Relaxed structures: Fd-3m Bi2Ir2O7(110) on Cmcm Fe3Al2Si4(010)

1 cell of Bi2Ir2O7(110) on 2 of Fe3Al2Si4(010), with [1-10] along [100]; the film is strained by −0.7% and −3.4% in the plane and +1.9% along its normal. The learned potential PET-MAD placed the film on the substrate, for up to three pairs of terminations. DFT then relaxed up to 6 Å on each side of the interface, with the rest of the substrate held and the rest of the film rigid, and the same atoms of each slab alone.

The interface (16 Al, 16 Bi, 24 Fe, 16 Ir, 56 O and 32 Si atoms), relaxed in r2SCAN+rVV10:
160
Lattice="7.2413 0 0 0 9.9613 0 0 0 40.32" pbc="T T F"
Si 0.001 2.487 6.791
Si 3.621 2.487 6.791
Al 1.808 1.029 7.917
Al 5.428 1.029 7.917
Al 1.807 3.948 7.921
Al 5.428 3.948 7.921
Si 0 7.466 7.948
Si 3.62 7.466 7.948
Fe 3.617 2.491 9.127
Fe 7.238 2.491 9.127
Fe 1.807 6.251 9.17
Fe 5.428 6.251 9.17
Fe 1.809 8.695 9.166
Fe 5.429 8.695 9.166
Si 3.619 0.145 9.469
Si 7.24 0.145 9.469
Si 3.617 4.836 9.47
Si 7.238 4.836 9.47
Si 0 7.475 10.262
Si 3.62 7.475 10.262
Si 1.808 2.492 10.435
Si 5.429 2.492 10.435
Si 1.81 5.109 11.173
Si 5.431 5.109 11.173
Si 1.81 9.831 11.173
Si 5.431 9.831 11.173
Fe 3.62 1.252 11.547
Fe 7.24 1.252 11.547
Fe 0 3.729 11.547
Fe 3.62 3.729 11.547
Fe 1.811 7.472 11.59
Fe 5.431 7.472 11.59
Al 0 6.074 12.65
Al 3.621 6.074 12.65
Al 0 8.868 12.65
Al 3.621 8.868 12.65
Si 1.81 2.49 12.791
Si 5.431 2.49 12.791
Al 3.63 1.097 14.045
Al 7.234 1.101 14.039
Al 0.009 3.883 14.045
Al 3.614 3.879 14.039
Si 1.812 7.474 13.953
Si 5.433 7.467 13.953
Fe 1.809 2.502 15.102
Fe 5.43 2.477 15.102
Fe 0.008 6.256 15.16
Fe 3.621 6.253 15.18
Fe 0 8.687 15.179
Fe 3.628 8.685 15.16
Si 1.804 0.11 15.473
Si 5.441 0.108 15.512
Si 1.821 4.871 15.513
Si 5.425 4.87 15.473
Si 1.829 7.465 16.365
Si 5.45 7.475 16.365
Si 0.009 2.457 16.543
Si 3.63 2.521 16.543
Si 7.191 5.163 17.14
Si 3.571 9.777 17.141
Si 3.679 5.151 17.198
Si 0.058 9.789 17.197
Fe 1.844 1.26 17.434
Fe 5.464 3.719 17.434
Fe 5.434 1.248 17.479
Fe 1.813 3.73 17.479
Fe 0.029 7.458 17.772
Fe 3.649 7.482 17.773
Al 1.775 5.862 18.857
Al 5.396 9.076 18.857
Al 5.474 5.831 19.081
Al 1.852 9.108 19.081
O 5.174 0.837 19.404
O 1.553 4.14 19.404
Bi 3.163 2.163 19.562
Bi 6.784 2.813 19.561
Ir 0.124 7.476 20.264
Ir 3.745 7.463 20.264
O 1.988 0.404 20.361
O 5.609 4.573 20.36
O 1.943 6.568 20.472
O 5.564 8.37 20.472
O 4.085 6.262 21.936
O 7.053 6.265 21.94
O 0.462 8.675 21.936
O 3.432 8.672 21.94
Bi 5.584 0.3 22.129
Bi 1.962 4.676 22.128
Ir 5.575 5.023 22.289
Ir 1.954 9.914 22.289
O 0.474 1.196 22.648
O 3.444 1.219 22.604
O 4.096 3.779 22.646
O 7.065 3.755 22.604
O 1.949 6.061 23.785
O 5.569 8.877 23.784
Bi 0.142 7.469 23.903
Bi 3.763 7.468 23.903
O 5.579 1.67 24.068
Ir 0.15 2.488 24.088
Ir 3.77 2.489 24.086
O 1.958 3.307 24.066
O 5.566 5.782 24.106
O 1.944 9.155 24.107
O 0.46 1.26 25.596
O 3.452 1.252 25.591
O 4.08 3.717 25.592
O 7.079 3.726 25.592
Ir 1.954 -0.001 25.918
Bi 5.572 0.008 25.912
Bi 1.953 4.97 25.914
Ir 5.577 4.977 25.916
O 4.08 6.236 26.238
O 7.073 6.232 26.237
O 0.456 8.703 26.239
O 3.458 8.709 26.242
O 1.957 0.79 27.775
O 5.577 1.21 27.779
Bi 0.149 2.483 27.782
Bi 3.769 2.494 27.779
O 1.954 3.766 27.779
O 5.575 4.185 27.775
O 1.955 6.651 27.772
Ir 0.144 7.468 27.772
Ir 3.767 7.47 27.774
O 5.576 8.288 27.775
O 4.061 6.213 29.249
O 7.094 6.197 29.235
O 0.442 8.725 29.244
O 3.478 8.741 29.236
Ir 5.576 4.991 29.596
Bi 1.949 5.091 29.645
Bi 5.572 9.846 29.644
Ir 1.957 9.945 29.595
O 0.444 1.222 29.912
O 3.444 1.25 29.926
O 7.07 3.729 29.926
O 4.061 3.754 29.91
Ir 0.132 2.459 31.419
Ir 3.752 2.518 31.419
O 5.604 5.809 31.424
O 1.98 9.128 31.424
O 5.546 1.641 31.512
O 1.926 3.336 31.513
O 1.97 6.035 31.823
O 5.589 8.898 31.816
Bi 0.169 7.482 31.867
Bi 3.788 7.452 31.865
O 0.475 1.224 32.871
O 3.408 1.284 32.89
O 7.036 3.699 32.883
O 4.094 3.76 32.863
Ir 1.943 0.014 33.136
Ir 5.566 4.964 33.138
Bi 5.422 0.303 33.412
Bi 1.804 4.669 33.419
O 7.125 6.083 33.558
O 4.154 6.188 33.588
O 0.525 8.752 33.582
O 3.504 8.855 33.552

The strained slab of Fd-3m Bi2Ir2O7(110) alone (16 Bi, 16 Ir and 56 O atoms), relaxed in r2SCAN+rVV10:
88
Lattice="7.2413 0 0 0 9.9613 0 0 0 26.88" pbc="T T F"
Bi 3.531 2.268 6.767
Bi 7.152 2.705 6.767
O 2.07 0.703 6.907
O 5.514 1.215 6.886
O 1.893 3.759 6.886
O 5.691 4.271 6.907
O 1.965 6.693 7.056
Ir 0.141 7.445 7.137
Ir 3.761 7.49 7.138
O 5.585 8.242 7.056
O 4.072 6.212 8.531
O 0.451 8.723 8.531
O 7.115 6.179 8.553
O 3.494 8.756 8.553
Bi 5.625 0.085 8.66
Bi 2.005 4.889 8.66
Ir 1.966 0.01 8.751
Ir 5.587 4.964 8.75
O 0.469 1.29 9.004
O 3.438 1.312 9.005
O 4.09 3.684 9.002
O 7.059 3.661 9.005
O 5.579 1.674 10.591
Ir 0.151 2.478 10.578
Ir 3.771 2.496 10.576
O 1.959 3.3 10.589
O 5.548 5.769 10.644
O 1.969 6.19 10.589
O 5.59 8.746 10.589
O 1.927 9.167 10.645
Bi 0.16 7.471 10.725
Bi 3.781 7.465 10.727
O 0.462 1.259 12.142
O 3.454 1.251 12.137
O 4.082 3.716 12.138
O 7.081 3.725 12.138
Bi 5.574 0.007 12.458
Bi 1.955 4.968 12.46
Ir 5.579 4.976 12.462
Ir 1.956 9.96 12.464
O 4.082 6.235 12.784
O 7.075 6.231 12.783
O 0.458 8.702 12.785
O 3.459 8.708 12.788
O 1.959 0.789 14.321
O 5.579 1.209 14.324
Bi 0.151 2.482 14.328
Bi 3.771 2.493 14.325
O 1.956 3.765 14.324
O 5.577 4.184 14.321
O 1.956 6.65 14.318
Ir 0.145 7.467 14.318
Ir 3.768 7.469 14.32
O 5.578 8.287 14.321
O 4.063 6.212 15.795
O 7.096 6.196 15.781
O 0.444 8.724 15.79
O 3.48 8.74 15.783
Ir 5.578 4.99 16.142
Ir 1.959 9.944 16.141
Bi 1.951 5.09 16.191
Bi 5.574 9.845 16.19
O 0.446 1.221 16.458
O 3.446 1.249 16.472
O 7.072 3.728 16.472
O 4.063 3.753 16.456
Ir 0.134 2.458 17.965
Ir 3.753 2.518 17.965
O 5.606 5.808 17.97
O 1.981 9.127 17.97
O 5.548 1.64 18.058
O 1.928 3.335 18.059
O 1.972 6.034 18.369
Bi 0.17 7.481 18.413
Bi 3.79 7.451 18.411
O 5.59 8.896 18.362
O 0.477 1.224 19.417
O 3.41 1.283 19.436
O 7.038 3.698 19.429
O 4.095 3.759 19.409
Ir 1.945 0.013 19.682
Ir 5.568 4.963 19.684
Bi 5.424 0.302 19.958
Bi 1.805 4.668 19.965
O 7.126 6.082 20.104
O 4.156 6.187 20.134
O 0.526 8.751 20.128
O 3.506 8.854 20.098

The interface (16 Al, 16 Bi, 24 Fe, 16 Ir, 56 O and 32 Si atoms), relaxed in r2SCAN+rVV10:
160
Lattice="7.2413 0 0 0 9.9613 0 0 0 40.32" pbc="T T F"
Si 0 7.465 7.173
Si 3.62 7.465 7.173
Al 1.809 1.132 7.32
Al 5.429 1.132 7.32
Al 1.805 3.851 7.32
Al 5.426 3.851 7.32
Fe 0.001 2.492 8.359
Fe 3.621 2.492 8.359
Fe 1.806 6.24 8.396
Fe 5.426 6.24 8.396
Fe 1.807 8.706 8.391
Fe 5.428 8.706 8.391
Si 3.62 0.136 8.688
Si 7.24 0.136 8.688
Si 3.619 4.848 8.688
Si 7.239 4.848 8.688
Si 0 7.475 9.492
Si 3.62 7.475 9.492
Si 1.81 2.491 9.718
Si 5.431 2.491 9.718
Si 1.809 5.119 10.407
Si 5.43 5.119 10.407
Si 1.809 9.823 10.407
Si 5.43 9.823 10.407
Fe 3.62 1.246 10.776
Fe 7.24 1.246 10.776
Fe -0.001 3.737 10.778
Fe 3.62 3.737 10.778
Fe 1.81 7.473 10.822
Fe 5.431 7.473 10.822
Al 0 6.062 11.898
Al 3.62 6.062 11.898
Al 3.62 8.885 11.899
Al 7.24 8.885 11.899
Si 1.809 2.492 12.045
Si 5.43 2.492 12.045
Si 1.809 7.479 13.174
Si 5.427 7.477 13.163
Al 0.017 1.074 13.307
Al 3.595 1.083 13.272
Al 0.006 3.902 13.276
Al 3.624 3.882 13.302
Fe 1.738 2.505 14.386
Fe 5.524 2.519 14.383
Fe 3.63 6.216 14.438
Fe 7.237 6.306 14.352
Fe 3.604 8.68 14.413
Fe 7.236 8.751 14.432
Si 5.412 0.127 14.767
Si 1.8 4.884 14.756
Si 5.451 4.865 14.761
Si 1.813 0.144 14.865
Si 3.625 2.427 15.537
Si 5.413 7.501 15.528
Si 1.806 7.515 15.568
Si 0.055 2.328 16.044
Si 0.006 5.298 16.331
Si 3.636 5.082 16.461
Si 3.677 9.684 16.496
Si 7.147 9.821 16.525
Fe 5.28 1.299 16.721
Fe 2.027 1.285 16.823
Fe 1.714 3.85 16.817
Fe 5.613 3.796 16.842
Fe 7.189 7.544 16.879
Fe 3.65 7.416 16.977
Si 3.642 2.984 17.84
Al 5.414 5.932 18.008
Al 1.821 6.185 17.951
Al 1.753 8.856 18.178
Al 5.353 8.648 18.388
O 1.661 0.578 18.71
Si 0.413 4.364 18.682
Bi 6.136 1.722 19.059
O 3.923 2.677 19.459
Ir 7.132 6.624 19.652
Ir 3.51 6.948 19.665
O 1.629 7.804 19.689
O 5.22 5.835 19.803
O 5.209 9.769 19.772
O 1.27 3.737 19.956
Bi 2.326 1.824 20.576
O 6.655 8.014 21.334
O 3.031 5.649 21.364
O 3.658 8.055 21.416
O 0.009 5.624 21.495
Bi 5.271 4.035 21.612
Bi 1.229 9.226 21.664
Ir 5.155 9.27 21.731
Ir 1.516 4.432 21.843
O 3.762 0.686 22.03
O 6.662 0.53 22.137
O 3.105 3.183 22.2
O 0.054 3.174 22.288
O 5.115 5.33 23.308
Bi 3.385 6.764 23.364
O 1.471 8.084 23.396
O 1.576 0.958 23.612
Ir 3.396 1.799 23.64
Ir 7.007 1.79 23.646
O 5.195 2.62 23.613
Bi 6.922 6.726 23.585
O 5.188 8.492 23.591
O 1.588 5.173 23.66
O 6.693 0.549 25.132
O 3.701 0.557 25.138
O 0.08 3.014 25.134
O 3.079 3.023 25.133
Ir 1.576 4.274 25.458
Bi 5.194 4.266 25.456
Bi 1.572 9.266 25.454
Ir 5.195 9.258 25.459
O 0.08 5.533 25.779
O 3.073 5.529 25.779
O 3.697 8 25.781
O 6.699 8.006 25.784
O 5.198 0.087 27.317
O 1.576 0.507 27.32
Bi 3.39 1.78 27.324
Bi 7.01 1.791 27.321
O 5.195 3.063 27.32
O 1.575 3.482 27.317
O 5.196 5.948 27.313
Ir 3.385 6.765 27.314
Ir 7.007 6.767 27.315
O 1.576 7.585 27.317
O 0.061 5.51 28.791
O 3.094 5.494 28.776
O 3.683 8.022 28.786
O 6.719 8.038 28.778
Ir 1.576 4.288 29.137
Ir 5.198 9.242 29.137
Bi 5.19 4.388 29.186
Bi 1.571 9.143 29.186
O 3.685 0.519 29.454
O 6.685 0.546 29.468
O 3.069 3.026 29.468
O 0.061 3.051 29.452
Ir 3.373 1.756 30.961
Ir 6.992 1.815 30.96
O 1.604 5.106 30.966
O 5.221 8.425 30.966
O 1.546 0.938 31.054
O 5.167 2.633 31.054
O 5.211 5.332 31.365
Bi 7.029 6.749 31.407
Bi 3.409 6.779 31.409
O 1.588 8.194 31.358
O 3.716 0.521 32.413
O 6.649 0.581 32.432
O 3.035 2.996 32.425
O 0.093 3.057 32.405
Ir 1.566 4.261 32.68
Ir 5.184 9.272 32.678
Bi 5.045 3.966 32.961
Bi 1.422 9.562 32.954
O 3.124 5.38 33.1
O 0.153 5.485 33.13
O 3.765 8.049 33.124
O 6.745 8.152 33.094

The interface (16 Al, 16 Bi, 24 Fe, 16 Ir, 56 O and 32 Si atoms), relaxed in r2SCAN+rVV10:
160
Lattice="7.2413 0 0 0 9.9613 0 0 0 40.32" pbc="T T F"
Al 1.806 1.146 7.057
Al 5.427 1.146 7.057
Al 1.803 3.837 7.059
Al 5.424 3.837 7.059
Fe 3.619 2.492 8.092
Fe 7.24 2.492 8.092
Fe 1.807 6.177 8.111
Fe 5.428 6.177 8.111
Fe 1.808 8.769 8.105
Fe 5.429 8.769 8.105
Si 3.62 0.133 8.402
Si 7.24 0.133 8.402
Si 3.618 4.85 8.404
Si 7.238 4.85 8.404
Si 3.62 7.472 8.877
Si 7.24 7.472 8.877
Si 1.81 2.491 9.438
Si 5.43 2.491 9.438
Si 1.81 5.134 10.104
Si 5.43 5.134 10.104
Si 1.809 9.807 10.102
Si 5.43 9.807 10.102
Fe 3.619 1.243 10.491
Fe 7.239 1.243 10.491
Fe 3.62 3.739 10.492
Fe 7.24 3.739 10.492
Fe 1.81 7.474 10.509
Fe 5.431 7.474 10.509
Al 0 6.086 11.57
Al 3.62 6.086 11.57
Al 3.62 8.861 11.571
Al 7.24 8.861 11.571
Si 1.808 2.491 11.754
Si 5.429 2.491 11.754
Si 1.81 7.471 12.823
Si 5.431 7.471 12.823
Al 3.614 1.099 12.975
Al 7.237 1.076 12.971
Al 0.005 3.92 12.989
Al 3.632 3.902 12.995
Fe 1.7 2.477 14.104
Fe 5.528 2.511 14.088
Fe 0.008 6.233 14.132
Fe 3.642 6.201 14.138
Fe 3.614 8.671 14.055
Fe 7.24 8.712 14.13
Si 1.804 0.119 14.445
Si 5.427 0.13 14.436
Si 1.816 4.831 14.508
Si 5.459 4.82 14.522
Si 1.829 7.432 15.178
Si 5.436 7.458 15.176
Si 3.616 2.532 15.297
Si 7.232 2.414 15.873
Si 3.625 9.731 16.036
Si 7.231 9.898 16.131
Si 0.022 5.119 16.189
Si 3.654 5.111 16.202
Fe 5.232 1.228 16.445
Fe 1.971 1.227 16.499
Fe 1.87 3.733 16.524
Fe 0.01 7.477 16.562
Fe 3.635 7.484 16.591
Fe 5.469 3.737 16.669
Al 1.903 8.843 17.535
Al 5.427 6.191 17.641
Al 5.404 9.034 17.558
Si 3.683 2.559 17.743
Al 1.839 5.969 17.681
Si 5.952 4.007 18.833
Si 0.098 7.829 18.794
Bi 1.29 1.171 19.013
Si 3.597 7.361 19.093
O 6.214 9.012 19.167
O 3.376 2.169 19.377
O 6.596 2.946 19.926
O 3.599 8.811 19.998
Ir 1.925 5.942 20.098
Ir 5.315 5.856 20.076
O 7.228 6.827 20.114
Bi 5.125 0.872 20.293
O 3.559 4.937 20.316
O 1.372 4.641 21.678
O 4.959 7.118 21.728
O 1.966 7.163 21.748
O 5.673 4.72 21.78
Bi 3.257 3.287 21.856
Bi 0.076 8.717 21.935
Ir 7.073 3.418 22.003
Ir 3.484 8.364 22.036
O 1.317 2.139 22.289
O 5.641 2.091 22.251
O 4.939 9.692 22.28
O 2.025 9.654 22.363
O 7.118 7.355 23.547
O 3.468 4.57 23.58
Bi 5.298 5.956 23.64
O 7.116 0.13 23.797
Ir 1.698 0.963 23.85
Ir 5.289 0.953 23.835
O 7.196 4.182 23.824
Bi 1.658 5.903 23.777
O 3.495 1.78 23.871
O 3.489 7.624 23.864
O 1.387 2.191 25.354
O 5.629 2.182 25.355
O 2.009 9.686 25.359
O 5 9.679 25.353
Bi 3.502 3.434 25.677
Ir 7.125 3.442 25.679
Ir 3.502 8.426 25.68
Bi 7.121 8.434 25.675
O 1.381 4.697 26
O 5.628 4.701 26
O 2.005 7.168 26.002
O 5.006 7.174 26.005
Bi 1.698 0.948 27.545
Bi 5.318 0.959 27.541
O 3.503 2.231 27.541
O 7.124 2.65 27.538
O 3.503 5.115 27.534
Ir 1.692 5.933 27.535
Ir 5.315 5.935 27.536
O 7.125 6.753 27.538
O 3.506 9.217 27.538
O 7.125 9.636 27.541
O 1.402 4.662 28.997
O 5.61 4.678 29.012
O 1.99 7.19 29.007
O 5.027 7.206 28.999
Ir 7.125 3.456 29.358
Bi 3.498 3.556 29.407
Bi 7.12 8.311 29.407
Ir 3.506 8.409 29.357
O 1.377 2.194 29.689
O 5.61 2.219 29.673
O 1.993 9.648 29.674
O 4.993 9.676 29.688
Ir 1.681 0.924 31.181
Ir 5.3 0.983 31.181
O 7.153 4.274 31.187
O 3.528 7.593 31.187
O 7.095 0.106 31.275
O 3.475 1.801 31.275
O 3.519 4.5 31.586
Bi 1.717 5.947 31.63
Bi 5.337 5.917 31.628
O 7.137 7.362 31.579
O 1.343 2.164 32.646
O 5.642 2.225 32.626
O 2.024 9.651 32.634
O 4.957 9.71 32.653
Ir 7.115 3.429 32.901
Ir 3.492 8.44 32.899
Bi 3.352 3.134 33.181
Bi 6.971 8.729 33.174
O 1.432 4.547 33.321
O 2.073 7.217 33.345
O 5.053 7.32 33.315
O 5.702 4.653 33.351
